Relaxed structures from a DFT study of an adlayer of atomic Mo on Si-terminated Mo3Si(110)

They can include metastable forms and reference structures, such as a clean host or a free molecule. Learned potentials proposed many of the starting structures, and made any amorphous part.

A slab (Mo62Si24), relaxed in rev-vdW-DF2 with the first 32 atoms held:
86
Lattice="11.9807 0 0 -3.9936 11.2955 0 0 0 22.5" pbc="T T F"
Si 5.99 0 6
Si 9.984 1.412 6
Si 1.997 2.824 6
Si 5.99 4.236 6
Si -1.997 5.648 6
Si 1.997 7.06 6
Si 5.99 8.472 6
Si -1.997 9.884 6
Mo 0.499 0.706 6.865
Mo 3.494 0.706 6.865
Mo -0.499 3.53 6.865
Mo 8.486 3.53 6.865
Mo 4.493 6.354 6.865
Mo 7.488 6.354 6.865
Mo 0.499 9.178 6.865
Mo 3.494 9.178 6.865
Mo 7.987 0.706 7.729
Mo 5.99 2.118 7.729
Mo 3.994 3.53 7.729
Mo 1.997 4.942 7.729
Mo 0 6.354 7.729
Mo -1.997 7.766 7.729
Mo 7.987 9.178 7.729
Mo 5.99 10.589 7.729
Mo 1.498 2.118 8.594
Mo 10.483 2.118 8.594
Mo 6.489 4.942 8.594
Mo 9.485 4.942 8.594
Mo 2.496 7.766 8.594
Mo 5.491 7.766 8.594
Mo -1.498 10.589 8.594
Mo 1.498 10.589 8.594
Si 3.977 1.394 9.428
Si 7.998 2.835 9.421
Si -0.009 4.238 9.445
Si 4.005 5.674 9.422
Si 3.999 9.877 9.444
Si 7.988 11.287 9.443
Si 7.997 7.064 9.451
Si -0.004 8.473 9.451
Mo 6.506 0.727 10.326
Mo 9.469 0.677 10.328
Mo 5.462 3.491 10.289
Mo 2.519 3.575 10.293
Mo 1.47 6.335 10.334
Mo -1.475 6.367 10.346
Mo -2.504 9.149 10.372
Mo 6.504 9.194 10.363
Mo 1.986 0.679 11.145
Mo 0.005 2.117 11.133
Mo 9.98 3.529 11.147
Mo 6.007 6.374 11.148
Mo 2.007 9.188 11.135
Mo -0.002 10.585 11.15
Mo 7.995 4.961 11.151
Mo 4 7.773 11.155
Mo 7.548 2.174 12.021
Mo 3.531 5.032 12.026
Mo 4.464 2.058 12.052
Mo 0.458 4.893 12.115
Mo 8.469 7.723 12.108
Mo -0.477 7.822 12.105
Mo 4.47 10.554 12.099
Mo 7.517 10.611 12.081
Si 2.023 2.851 12.775
Si 5.967 4.194 12.787
Si 5.993 0.011 12.935
Si 10.018 1.397 12.887
Si 1.981 7.078 12.894
Si -1.973 5.623 12.95
Si 6.002 8.479 12.969
Si -2.006 9.875 12.965
Mo 0.642 9.33 13.649
Mo 0.636 0.894 13.748
Mo 7.338 6.144 13.736
Mo 3.374 9.084 13.687
Mo 3.434 0.597 13.777
Mo -0.587 3.36 13.767
Mo 8.611 3.584 13.793
Mo 4.542 6.48 13.777
Mo 8.033 0.788 14.402
Mo 6.09 2.113 14.433
Mo 3.9 3.599 14.426
Mo 1.941 4.976 14.377
Mo 1.78 2.23 15.24
Mo 6.322 4.681 15.232

A slab (Mo62Si24), relaxed in rev-vdW-DF2 with the first 32 atoms held:
86
Lattice="11.9807 0 0 -3.9936 11.2955 0 0 0 22.5" pbc="T T F"
Si 5.99 0 6
Si 9.984 1.412 6
Si 1.997 2.824 6
Si 5.99 4.236 6
Si -1.997 5.648 6
Si 1.997 7.06 6
Si 5.99 8.472 6
Si -1.997 9.884 6
Mo 0.499 0.706 6.865
Mo 3.494 0.706 6.865
Mo -0.499 3.53 6.865
Mo 8.486 3.53 6.865
Mo 4.493 6.354 6.865
Mo 7.488 6.354 6.865
Mo 0.499 9.178 6.865
Mo 3.494 9.178 6.865
Mo 7.987 0.706 7.729
Mo 5.99 2.118 7.729
Mo 3.994 3.53 7.729
Mo 1.997 4.942 7.729
Mo 0 6.354 7.729
Mo -1.997 7.766 7.729
Mo 7.987 9.178 7.729
Mo 5.99 10.589 7.729
Mo 1.498 2.118 8.594
Mo 10.483 2.118 8.594
Mo 6.489 4.942 8.594
Mo 9.485 4.942 8.594
Mo 2.496 7.766 8.594
Mo 5.491 7.766 8.594
Mo -1.498 10.589 8.594
Mo 1.498 10.589 8.594
Si 3.988 1.405 9.42
Si 8.004 2.841 9.418
Si -0.009 4.237 9.448
Si 4.004 5.669 9.418
Si 7.99 7.063 9.45
Si 3.998 9.875 9.448
Si -0.005 8.474 9.453
Si -3.99 11.291 9.453
Mo 6.526 0.738 10.297
Mo 9.468 0.673 10.328
Mo 5.471 3.502 10.323
Mo 2.514 3.575 10.298
Mo 1.472 6.327 10.328
Mo -1.486 6.38 10.353
Mo -2.509 9.159 10.354
Mo 6.511 9.197 10.353
Mo 2 0.706 11.138
Mo 0 2.117 11.145
Mo 9.984 3.544 11.145
Mo 7.989 4.946 11.148
Mo 5.994 6.357 11.148
Mo 4.007 7.77 11.145
Mo 1.996 9.177 11.145
Mo -0.001 10.592 11.138
Mo 7.538 2.191 12.025
Mo 3.547 5.014 12.025
Mo 4.459 2.07 12.054
Mo 0.452 4.915 12.118
Mo 8.435 7.693 12.105
Mo -0.498 7.809 12.097
Mo 4.483 10.536 12.117
Mo 7.528 10.605 12.098
Si 6.008 0.04 12.783
Si 2.028 2.854 12.784
Si 10.014 1.388 12.883
Si 5.986 4.231 12.917
Si 1.964 7.08 12.883
Si -1.978 5.65 12.951
Si 5.986 8.49 12.951
Si -2.018 9.854 12.957
Mo 7.364 6.176 13.638
Mo 0.724 0.874 13.694
Mo 8.564 3.616 13.736
Mo 4.546 6.457 13.736
Mo 0.582 9.446 13.694
Mo 3.411 0.592 13.806
Mo -0.645 3.378 13.768
Mo 3.399 8.991 13.767
Mo 7.975 0.588 14.433
Mo 6.009 2.084 14.41
Mo 3.956 3.535 14.41
Mo 1.891 4.89 14.433
Mo 1.369 2.67 15.273
Mo 2.059 10.656 15.273

A slab (Mo64Si24), relaxed in rev-vdW-DF2 with the first 32 atoms held:
88
Lattice="11.9807 0 0 -3.9936 11.2955 0 0 0 22.5" pbc="T T F"
Si 5.99 0 6
Si 9.984 1.412 6
Si 1.997 2.824 6
Si 5.99 4.236 6
Si -1.997 5.648 6
Si 1.997 7.06 6
Si 5.99 8.472 6
Si -1.997 9.884 6
Mo 0.499 0.706 6.865
Mo 3.494 0.706 6.865
Mo -0.499 3.53 6.865
Mo 8.486 3.53 6.865
Mo 4.493 6.354 6.865
Mo 7.488 6.354 6.865
Mo 0.499 9.178 6.865
Mo 3.494 9.178 6.865
Mo 7.987 0.706 7.729
Mo 5.99 2.118 7.729
Mo 3.994 3.53 7.729
Mo 1.997 4.942 7.729
Mo 0 6.354 7.729
Mo -1.997 7.766 7.729
Mo 7.987 9.178 7.729
Mo 5.99 10.589 7.729
Mo 1.498 2.118 8.594
Mo 10.483 2.118 8.594
Mo 6.489 4.942 8.594
Mo 9.485 4.942 8.594
Mo 2.496 7.766 8.594
Mo 5.491 7.766 8.594
Mo -1.498 10.589 8.594
Mo 1.498 10.589 8.594
Si 3.992 1.403 9.432
Si 7.999 2.841 9.419
Si -0.01 4.221 9.431
Si 4.002 5.656 9.433
Si 7.981 7.065 9.449
Si 0.002 8.48 9.416
Si 3.995 9.878 9.447
Si 0.004 0.004 9.455
Mo 6.514 0.735 10.305
Mo 9.468 0.683 10.345
Mo 5.482 3.502 10.332
Mo 2.515 3.555 10.331
Mo 1.475 6.318 10.302
Mo -1.486 6.372 10.341
Mo -2.521 9.171 10.346
Mo 6.507 9.191 10.344
Mo 2.005 0.733 11.146
Mo 4.003 7.764 11.141
Mo -0.014 10.585 11.148
Mo -0.002 2.123 11.15
Mo 9.983 3.524 11.159
Mo 7.995 4.953 11.163
Mo 5.998 6.351 11.156
Mo 2.005 9.173 11.163
Mo 7.533 2.171 12.031
Mo -0.501 7.832 12.006
Mo 4.462 2.075 12.069
Mo 0.448 4.894 12.06
Mo 3.534 4.998 12.056
Mo 8.455 7.735 12.107
Mo 4.495 10.556 12.087
Mo 7.532 10.65 12.095
Si 1.968 7.04 12.818
Si 1.987 11.281 12.808
Si 9.995 1.403 12.929
Si 5.984 4.239 12.95
Si -2.001 9.952 12.941
Si 2.011 2.849 12.956
Si 9.957 5.624 12.974
Si 5.989 8.474 12.966
Mo 0.649 0.894 13.646
Mo -0.595 3.451 13.725
Mo 8.521 3.62 13.736
Mo 7.431 6.188 13.686
Mo 3.446 0.634 13.811
Mo 4.581 6.424 13.788
Mo 3.405 9.011 13.768
Mo 0.515 9.313 13.807
Mo 7.981 0.573 14.432
Mo 6.066 2.031 14.424
Mo -0.058 6.475 14.426
Mo -1.999 7.834 14.385
Mo 4.014 3.544 14.465
Mo 2.066 4.966 14.469
Mo 2.21 7.625 15.281
Mo 1.855 10.615 15.291

A slab (Mo64Si24), relaxed in rev-vdW-DF2 with the first 32 atoms held:
88
Lattice="11.9807 0 0 -3.9936 11.2955 0 0 0 22.5" pbc="T T F"
Si 5.99 0 6
Si 9.984 1.412 6
Si 1.997 2.824 6
Si 5.99 4.236 6
Si -1.997 5.648 6
Si 1.997 7.06 6
Si 5.99 8.472 6
Si -1.997 9.884 6
Mo 0.499 0.706 6.865
Mo 3.494 0.706 6.865
Mo -0.499 3.53 6.865
Mo 8.486 3.53 6.865
Mo 4.493 6.354 6.865
Mo 7.488 6.354 6.865
Mo 0.499 9.178 6.865
Mo 3.494 9.178 6.865
Mo 7.987 0.706 7.729
Mo 5.99 2.118 7.729
Mo 3.994 3.53 7.729
Mo 1.997 4.942 7.729
Mo 0 6.354 7.729
Mo -1.997 7.766 7.729
Mo 7.987 9.178 7.729
Mo 5.99 10.589 7.729
Mo 1.498 2.118 8.594
Mo 10.483 2.118 8.594
Mo 6.489 4.942 8.594
Mo 9.485 4.942 8.594
Mo 2.496 7.766 8.594
Mo 5.491 7.766 8.594
Mo -1.498 10.589 8.594
Mo 1.498 10.589 8.594
Si 0.005 0.023 9.42
Si 4 1.416 9.448
Si 7.982 2.829 9.449
Si -0.004 4.226 9.425
Si 3.999 5.643 9.441
Si 7.973 7.041 9.434
Si 0.016 8.487 9.428
Si 3.986 9.886 9.446
Mo 9.456 0.686 10.338
Mo 2.516 3.548 10.344
Mo 1.488 6.328 10.329
Mo -1.465 6.391 10.298
Mo -2.528 9.139 10.295
Mo 6.505 9.222 10.297
Mo 6.505 0.731 10.359
Mo 5.479 3.51 10.37
Mo 2.011 0.713 11.145
Mo 9.98 3.525 11.139
Mo 2 9.196 11.148
Mo 0.008 10.603 11.148
Mo 0.009 2.12 11.155
Mo 7.99 4.936 11.167
Mo 5.985 6.335 11.152
Mo 3.99 7.758 11.152
Mo 0.476 4.865 12.039
Mo -0.433 7.824 12.048
Mo 7.508 10.673 12.032
Mo 4.476 2.072 12.103
Mo 7.498 2.156 12.09
Mo 3.502 4.962 12.076
Mo 8.446 7.713 12.053
Mo 4.448 10.55 12.118
Si -1.953 5.676 12.794
Si 6.01 8.465 12.798
Si -2.034 9.865 12.786
Si 9.98 1.469 12.903
Si 1.997 2.774 12.937
Si 1.991 7.101 12.922
Si 6.007 4.267 12.965
Si 2.016 11.284 12.964
Mo 3.364 0.488 13.735
Mo 8.647 3.718 13.741
Mo 0.511 0.832 13.817
Mo -0.552 3.411 13.811
Mo 4.521 6.511 13.78
Mo 3.424 9.017 13.773
Mo 0.595 9.264 13.801
Mo 7.412 6.31 13.922
Mo 2.056 4.928 14.35
Mo 5.928 10.597 14.341
Mo 0.067 6.256 14.444
Mo -1.962 7.759 14.411
Mo 7.921 9.239 14.456
Mo -1.74 10.374 15.249
Mo 9.516 5.289 15.262
Mo 5.693 7.867 15.267

A slab (Mo64Si24), relaxed in rev-vdW-DF2 with the first 32 atoms held:
88
Lattice="11.9807 0 0 -3.9936 11.2955 0 0 0 22.5" pbc="T T F"
Si 5.99 0 6
Si 9.984 1.412 6
Si 1.997 2.824 6
Si 5.99 4.236 6
Si -1.997 5.648 6
Si 1.997 7.06 6
Si 5.99 8.472 6
Si -1.997 9.884 6
Mo 0.499 0.706 6.865
Mo 3.494 0.706 6.865
Mo -0.499 3.53 6.865
Mo 8.486 3.53 6.865
Mo 4.493 6.354 6.865
Mo 7.488 6.354 6.865
Mo 0.499 9.178 6.865
Mo 3.494 9.178 6.865
Mo 7.987 0.706 7.729
Mo 5.99 2.118 7.729
Mo 3.994 3.53 7.729
Mo 1.997 4.942 7.729
Mo 0 6.354 7.729
Mo -1.997 7.766 7.729
Mo 7.987 9.178 7.729
Mo 5.99 10.589 7.729
Mo 1.498 2.118 8.594
Mo 10.483 2.118 8.594
Mo 6.489 4.942 8.594
Mo 9.485 4.942 8.594
Mo 2.496 7.766 8.594
Mo 5.491 7.766 8.594
Mo -1.498 10.589 8.594
Mo 1.498 10.589 8.594
Si 0.007 0.018 9.425
Si 3.997 1.417 9.448
Si 7.983 2.826 9.449
Si -0.003 4.227 9.423
Si 3.998 5.644 9.443
Si 7.976 7.041 9.429
Si 0.012 8.487 9.425
Si 3.984 9.884 9.444
Mo 9.46 0.685 10.336
Mo 2.517 3.553 10.346
Mo 1.483 6.331 10.325
Mo -1.466 6.392 10.297
Mo -2.528 9.137 10.299
Mo 6.499 9.221 10.305
Mo 6.505 0.737 10.356
Mo 5.48 3.513 10.369
Mo 0.008 2.124 11.146
Mo 9.981 3.526 11.14
Mo 5.992 6.338 11.145
Mo 1.997 9.19 11.14
Mo 0.007 10.599 11.14
Mo 2.003 0.707 11.152
Mo 7.987 4.932 11.166
Mo 3.991 7.755 11.162
Mo 0.484 4.863 12.037
Mo 7.522 10.664 12.043
Mo 4.481 2.068 12.094
Mo 7.511 2.166 12.097
Mo 3.52 4.969 12.085
Mo 8.442 7.7 12.059
Mo -0.432 7.816 12.051
Mo 4.441 10.555 12.108
Si -1.944 5.671 12.79
Si 6.007 8.482 12.795
Si -2.014 9.85 12.793
Si 6 0 12.948
Si 9.992 1.448 12.901
Si 2.007 2.774 12.928
Si 2.009 7.084 12.921
Si 5.99 4.236 12.978
Mo 3.377 0.488 13.716
Mo 8.639 3.742 13.739
Mo 0.53 0.841 13.809
Mo -0.543 3.411 13.813
Mo 4.584 6.517 13.767
Mo 3.322 9.064 13.773
Mo 0.567 9.274 13.804
Mo 7.375 6.274 13.855
Mo 2.039 4.903 14.362
Mo 0.094 6.257 14.44
Mo -1.979 7.715 14.424
Mo 7.984 9.246 14.424
Mo 5.8 10.535 14.422
Mo 9.536 5.298 15.258
Mo 5.365 8.258 15.256
Mo -1.898 10.479 15.258

A slab (Mo64Si24), relaxed in rev-vdW-DF2 with the first 32 atoms held:
88
Lattice="11.9807 0 0 -3.9936 11.2955 0 0 0 22.5" pbc="T T F"
Si 5.99 0 6
Si 9.984 1.412 6
Si 1.997 2.824 6
Si 5.99 4.236 6
Si -1.997 5.648 6
Si 1.997 7.06 6
Si 5.99 8.472 6
Si -1.997 9.884 6
Mo 0.499 0.706 6.865
Mo 3.494 0.706 6.865
Mo -0.499 3.53 6.865
Mo 8.486 3.53 6.865
Mo 4.493 6.354 6.865
Mo 7.488 6.354 6.865
Mo 0.499 9.178 6.865
Mo 3.494 9.178 6.865
Mo 7.987 0.706 7.729
Mo 5.99 2.118 7.729
Mo 3.994 3.53 7.729
Mo 1.997 4.942 7.729
Mo 0 6.354 7.729
Mo -1.997 7.766 7.729
Mo 7.987 9.178 7.729
Mo 5.99 10.589 7.729
Mo 1.498 2.118 8.594
Mo 10.483 2.118 8.594
Mo 6.489 4.942 8.594
Mo 9.485 4.942 8.594
Mo 2.496 7.766 8.594
Mo 5.491 7.766 8.594
Mo -1.498 10.589 8.594
Mo 1.498 10.589 8.594
Si 3.988 1.406 9.429
Si 7.996 2.831 9.422
Si -0.016 4.222 9.425
Si 4.002 5.655 9.432
Si 0.003 8.486 9.43
Si 4 9.879 9.446
Si 0.003 0.003 9.46
Si 7.978 7.058 9.461
Mo 6.519 0.735 10.312
Mo 9.478 0.679 10.347
Mo 5.472 3.504 10.325
Mo 2.513 3.555 10.328
Mo 1.469 6.325 10.299
Mo -1.485 6.391 10.309
Mo -2.514 9.166 10.346
Mo 6.505 9.188 10.351
Mo 4.003 7.764 11.144
Mo -0.01 10.59 11.13
Mo 2.001 0.716 11.157
Mo 0.009 2.126 11.16
Mo 9.976 3.52 11.162
Mo 7.981 4.933 11.158
Mo 5.984 6.341 11.156
Mo 2 9.18 11.17
Mo 7.52 2.149 12.035
Mo 0.455 4.887 12.037
Mo 4.452 2.07 12.054
Mo 3.528 4.986 12.06
Mo 8.415 7.741 12.112
Mo -0.499 7.82 12.051
Mo 4.503 10.545 12.093
Mo 7.55 10.627 12.107
Si 5.98 0.009 12.808
Si 9.943 5.711 12.825
Si 1.995 7.04 12.815
Si 10.023 1.409 12.927
Si 1.988 2.843 12.947
Si 5.994 4.223 12.943
Si 5.997 8.444 12.961
Si -1.987 9.88 12.957
Mo 0.644 0.866 13.662
Mo 7.37 6.163 13.714
Mo 3.443 0.618 13.79
Mo -0.583 3.458 13.81
Mo 8.578 3.634 13.774
Mo 4.561 6.421 13.81
Mo 3.439 9.003 13.791
Mo 0.582 9.318 13.765
Mo -0.113 6.41 14.341
Mo 7.96 0.584 14.39
Mo 3.989 3.529 14.421
Mo 5.986 2.076 14.47
Mo 1.958 5 14.473
Mo 9.813 5.009 15.215
Mo 2.175 7.641 15.279
Mo 1.895 10.637 15.279

A slab (Mo66Si24), relaxed in rev-vdW-DF2 with the first 32 atoms held:
90
Lattice="11.9807 0 0 -3.9936 11.2955 0 0 0 22.5" pbc="T T F"
Si 5.99 0 6
Si 9.984 1.412 6
Si 1.997 2.824 6
Si 5.99 4.236 6
Si -1.997 5.648 6
Si 1.997 7.06 6
Si 5.99 8.472 6
Si -1.997 9.884 6
Mo 0.499 0.706 6.865
Mo 3.494 0.706 6.865
Mo -0.499 3.53 6.865
Mo 8.486 3.53 6.865
Mo 4.493 6.354 6.865
Mo 7.488 6.354 6.865
Mo 0.499 9.178 6.865
Mo 3.494 9.178 6.865
Mo 7.987 0.706 7.729
Mo 5.99 2.118 7.729
Mo 3.994 3.53 7.729
Mo 1.997 4.942 7.729
Mo 0 6.354 7.729
Mo -1.997 7.766 7.729
Mo 7.987 9.178 7.729
Mo 5.99 10.589 7.729
Mo 1.498 2.118 8.594
Mo 10.483 2.118 8.594
Mo 6.489 4.942 8.594
Mo 9.485 4.942 8.594
Mo 2.496 7.766 8.594
Mo 5.491 7.766 8.594
Mo -1.498 10.589 8.594
Mo 1.498 10.589 8.594
Si 0.001 0.008 9.447
Si 3.991 1.408 9.429
Si 7.997 2.839 9.421
Si -0.008 4.221 9.43
Si 3.998 5.651 9.437
Si 7.97 7.047 9.424
Si 0.005 8.477 9.428
Si 3.99 9.872 9.443
Mo 6.513 0.725 10.311
Mo 9.46 0.685 10.339
Mo 5.484 3.506 10.346
Mo 2.511 3.556 10.338
Mo 1.477 6.317 10.308
Mo -1.488 6.377 10.344
Mo -2.532 9.156 10.307
Mo 6.509 9.201 10.338
Mo -0.015 2.119 11.145
Mo 4.003 7.758 11.139
Mo 1.999 0.732 11.157
Mo 9.977 3.527 11.159
Mo 7.99 4.943 11.168
Mo 5.995 6.34 11.162
Mo 1.997 9.159 11.176
Mo -0.005 10.587 11.157
Mo 4.478 2.074 12.045
Mo 7.537 2.17 12.043
Mo 8.44 7.704 12.044
Mo -0.493 7.812 12.041
Mo 0.447 4.885 12.057
Mo 3.547 4.993 12.073
Mo 4.479 10.56 12.075
Mo 7.518 10.645 12.111
Si 1.99 7.024 12.824
Si -1.996 9.912 12.801
Si 1.98 11.264 12.827
Si 10 1.403 12.93
Si 2.002 2.833 12.944
Si 5.974 8.456 12.928
Si 6 4.26 12.985
Si 9.966 5.605 12.961
Mo 8.515 3.614 13.732
Mo 7.439 6.256 13.746
Mo 3.437 0.648 13.847
Mo 0.599 0.908 13.77
Mo -0.54 3.408 13.757
Mo 4.575 6.453 13.823
Mo 3.411 9.02 13.787
Mo 0.501 9.258 13.887
Mo 7.992 0.525 14.426
Mo 6.039 2.019 14.439
Mo -0.003 6.417 14.445
Mo -2.06 7.804 14.412
Mo 4.014 3.483 14.453
Mo 2.046 4.957 14.476
Mo 8.01 9.38 14.453
Mo 2.204 7.654 15.297
Mo -1.908 10.483 15.284
Mo 1.784 10.686 15.329

A slab (Mo66Si24), relaxed in rev-vdW-DF2 with the first 32 atoms held:
90
Lattice="11.9807 0 0 -3.9936 11.2955 0 0 0 22.5" pbc="T T F"
Si 5.99 0 6
Si 9.984 1.412 6
Si 1.997 2.824 6
Si 5.99 4.236 6
Si -1.997 5.648 6
Si 1.997 7.06 6
Si 5.99 8.472 6
Si -1.997 9.884 6
Mo 0.499 0.706 6.865
Mo 3.494 0.706 6.865
Mo -0.499 3.53 6.865
Mo 8.486 3.53 6.865
Mo 4.493 6.354 6.865
Mo 7.488 6.354 6.865
Mo 0.499 9.178 6.865
Mo 3.494 9.178 6.865
Mo 7.987 0.706 7.729
Mo 5.99 2.118 7.729
Mo 3.994 3.53 7.729
Mo 1.997 4.942 7.729
Mo 0 6.354 7.729
Mo -1.997 7.766 7.729
Mo 7.987 9.178 7.729
Mo 5.99 10.589 7.729
Mo 1.498 2.118 8.594
Mo 10.483 2.118 8.594
Mo 6.489 4.942 8.594
Mo 9.485 4.942 8.594
Mo 2.496 7.766 8.594
Mo 5.491 7.766 8.594
Mo -1.498 10.589 8.594
Mo 1.498 10.589 8.594
Si 0.007 0.017 9.429
Si 3.994 1.414 9.447
Si 7.995 2.836 9.418
Si 7.974 7.049 9.433
Si 0.016 8.484 9.42
Si 3.99 9.879 9.437
Si 0.001 4.233 9.451
Si 3.999 5.655 9.458
Mo 6.508 0.742 10.311
Mo 9.461 0.683 10.334
Mo 2.51 3.554 10.35
Mo 1.493 6.323 10.347
Mo -1.468 6.389 10.306
Mo -2.518 9.143 10.307
Mo 6.517 9.219 10.303
Mo 5.475 3.515 10.351
Mo 2.001 0.723 11.14
Mo 0.008 2.123 11.147
Mo 4.005 7.777 11.149
Mo 9.98 3.52 11.163
Mo 7.981 4.942 11.154
Mo 5.994 6.36 11.173
Mo 2 9.175 11.153
Mo -0.006 10.592 11.176
Mo 7.508 2.18 12.023
Mo -0.445 7.796 12.025
Mo 4.454 2.114 12.09
Mo 0.48 4.873 12.112
Mo 3.514 4.97 12.093
Mo 8.456 7.702 12.07
Mo 4.434 10.541 12.079
Mo 7.528 10.67 12.052
Si 9.982 5.63 12.805
Si 6.023 8.527 12.809
Si -2.008 9.876 12.819
Si 1.993 11.283 12.82
Si 9.983 1.425 12.924
Si 2.041 7.083 12.931
Si 1.991 2.829 12.963
Si 6 4.291 12.953
Mo 4.618 6.586 13.732
Mo 3.365 0.572 13.787
Mo 0.556 0.812 13.818
Mo -0.589 3.345 13.775
Mo 8.54 3.617 13.808
Mo 0.615 9.245 13.82
Mo 7.481 6.261 13.922
Mo 3.44 9.092 13.906
Mo 7.899 0.764 14.439
Mo 5.855 2.064 14.424
Mo -0.016 6.188 14.439
Mo -1.911 7.746 14.411
Mo 5.931 10.621 14.448
Mo 7.956 9.205 14.47
Mo 9.912 4.973 15.275
Mo 5.91 7.844 15.29
Mo -1.526 10.251 15.297
Mo 1.382 10.964 15.31

A slab (Mo66Si24), relaxed in rev-vdW-DF2 with the first 32 atoms held:
90
Lattice="11.9807 0 0 -3.9936 11.2955 0 0 0 22.5" pbc="T T F"
Si 5.99 0 6
Si 9.984 1.412 6
Si 1.997 2.824 6
Si 5.99 4.236 6
Si -1.997 5.648 6
Si 1.997 7.06 6
Si 5.99 8.472 6
Si -1.997 9.884 6
Mo 0.499 0.706 6.865
Mo 3.494 0.706 6.865
Mo -0.499 3.53 6.865
Mo 8.486 3.53 6.865
Mo 4.493 6.354 6.865
Mo 7.488 6.354 6.865
Mo 0.499 9.178 6.865
Mo 3.494 9.178 6.865
Mo 7.987 0.706 7.729
Mo 5.99 2.118 7.729
Mo 3.994 3.53 7.729
Mo 1.997 4.942 7.729
Mo 0 6.354 7.729
Mo -1.997 7.766 7.729
Mo 7.987 9.178 7.729
Mo 5.99 10.589 7.729
Mo 1.498 2.118 8.594
Mo 10.483 2.118 8.594
Mo 6.489 4.942 8.594
Mo 9.485 4.942 8.594
Mo 2.496 7.766 8.594
Mo 5.491 7.766 8.594
Mo -1.498 10.589 8.594
Mo 1.498 10.589 8.594
Si 0.009 0.002 9.446
Si 3.989 1.404 9.439
Si 7.992 2.836 9.427
Si -0.009 4.218 9.429
Si 3.996 5.654 9.432
Si 7.983 7.053 9.447
Si 0.008 8.488 9.422
Si 3.991 9.879 9.422
Mo 6.515 0.744 10.317
Mo 9.48 0.687 10.35
Mo 5.475 3.504 10.334
Mo 2.506 3.554 10.339
Mo 1.473 6.323 10.307
Mo -1.468 6.391 10.313
Mo -2.519 9.163 10.339
Mo 6.516 9.187 10.334
Mo 5.987 6.341 11.137
Mo 4.003 7.773 11.149
Mo 1.995 0.714 11.155
Mo 0 2.111 11.169
Mo 9.985 3.518 11.151
Mo 7.987 4.935 11.159
Mo 1.992 9.178 11.169
Mo -0.004 10.594 11.153
Mo -0.474 7.832 12.038
Mo 4.496 10.516 12.018
Mo 4.448 2.062 12.068
Mo 7.54 2.157 12.05
Mo 0.47 4.886 12.061
Mo 3.535 4.986 12.06
Mo 8.449 7.711 12.102
Mo 7.504 10.634 12.096
Si 6.017 0.003 12.822
Si -1.985 5.637 12.812
Si 2.013 7.069 12.823
Si 6 4.228 12.94
Si 5.999 8.394 12.929
Si -1.993 9.924 12.931
Si 10.014 1.456 12.995
Si 2 2.812 12.978
Mo 0.544 0.855 13.71
Mo 3.408 0.635 13.813
Mo -0.53 3.453 13.793
Mo 8.583 3.639 13.793
Mo 7.333 6.206 13.775
Mo 4.572 6.404 13.83
Mo 3.459 9.045 13.828
Mo 0.568 9.321 13.809
Mo 8.045 0.584 14.444
Mo 2.039 4.992 14.449
Mo -0.027 6.462 14.412
Mo -2.189 7.717 14.425
Mo 6.013 10.515 14.37
Mo 5.945 2.069 14.456
Mo 4.006 3.55 14.475
Mo 9.43 5.383 15.264
Mo 2.212 7.633 15.306
Mo 1.777 10.74 15.293

A slab (Mo66Si24), relaxed in rev-vdW-DF2 with the first 32 atoms held:
90
Lattice="11.9807 0 0 -3.9936 11.2955 0 0 0 22.5" pbc="T T F"
Si 5.99 0 6
Si 9.984 1.412 6
Si 1.997 2.824 6
Si 5.99 4.236 6
Si -1.997 5.648 6
Si 1.997 7.06 6
Si 5.99 8.472 6
Si -1.997 9.884 6
Mo 0.499 0.706 6.865
Mo 3.494 0.706 6.865
Mo -0.499 3.53 6.865
Mo 8.486 3.53 6.865
Mo 4.493 6.354 6.865
Mo 7.488 6.354 6.865
Mo 0.499 9.178 6.865
Mo 3.494 9.178 6.865
Mo 7.987 0.706 7.729
Mo 5.99 2.118 7.729
Mo 3.994 3.53 7.729
Mo 1.997 4.942 7.729
Mo 0 6.354 7.729
Mo -1.997 7.766 7.729
Mo 7.987 9.178 7.729
Mo 5.99 10.589 7.729
Mo 1.498 2.118 8.594
Mo 10.483 2.118 8.594
Mo 6.489 4.942 8.594
Mo 9.485 4.942 8.594
Mo 2.496 7.766 8.594
Mo 5.491 7.766 8.594
Mo -1.498 10.589 8.594
Mo 1.498 10.589 8.594
Si 0.012 0.018 9.43
Si 3.992 1.402 9.435
Si 8.001 2.841 9.43
Si -0.005 4.229 9.433
Si 3.999 5.656 9.429
Si 7.978 7.055 9.435
Si 0.006 8.48 9.43
Si 3.988 9.876 9.439
Mo 6.517 0.743 10.304
Mo 5.485 3.505 10.336
Mo 2.51 3.551 10.336
Mo 1.488 6.341 10.323
Mo -1.483 6.375 10.336
Mo -2.517 9.163 10.336
Mo 6.515 9.216 10.304
Mo 9.471 0.687 10.357
Mo 5.99 6.336 11.149
Mo -0.017 10.583 11.15
Mo 1.995 0.724 11.154
Mo 0 2.123 11.157
Mo 9.989 3.532 11.157
Mo 8.004 4.946 11.155
Mo 4 7.764 11.16
Mo 1.993 9.183 11.16
Mo 0.476 4.91 12.037
Mo 3.512 4.97 12.025
Mo -0.478 7.791 12.025
Mo 4.449 2.071 12.054
Mo 7.531 2.169 12.059
Mo 8.457 7.709 12.054
Mo 4.446 10.524 12.06
Mo 7.522 10.647 12.059
Si 5.987 8.464 12.818
Si 1.991 11.29 12.818
Si 10.015 1.456 13.008
Si 1.988 2.806 12.967
Si 6.016 4.268 12.959
Si 9.97 5.634 12.967
Si 2.058 7.147 12.969
Si -1.976 9.919 12.959
Mo 0.577 0.796 13.733
Mo -0.537 3.476 13.708
Mo 8.543 3.634 13.733
Mo 3.408 0.635 13.799
Mo 7.449 6.249 13.799
Mo 4.563 6.43 13.796
Mo 0.548 9.27 13.796
Mo 3.472 9.147 13.975
Mo 7.978 0.654 14.442
Mo 5.921 2.065 14.448
Mo 4.006 3.536 14.441
Mo 2.018 4.984 14.414
Mo 0.033 6.389 14.415
Mo -1.996 7.779 14.441
Mo 7.96 9.095 14.448
Mo 5.944 10.563 14.441
Mo 5.61 7.9 15.272
Mo 1.584 10.747 15.272
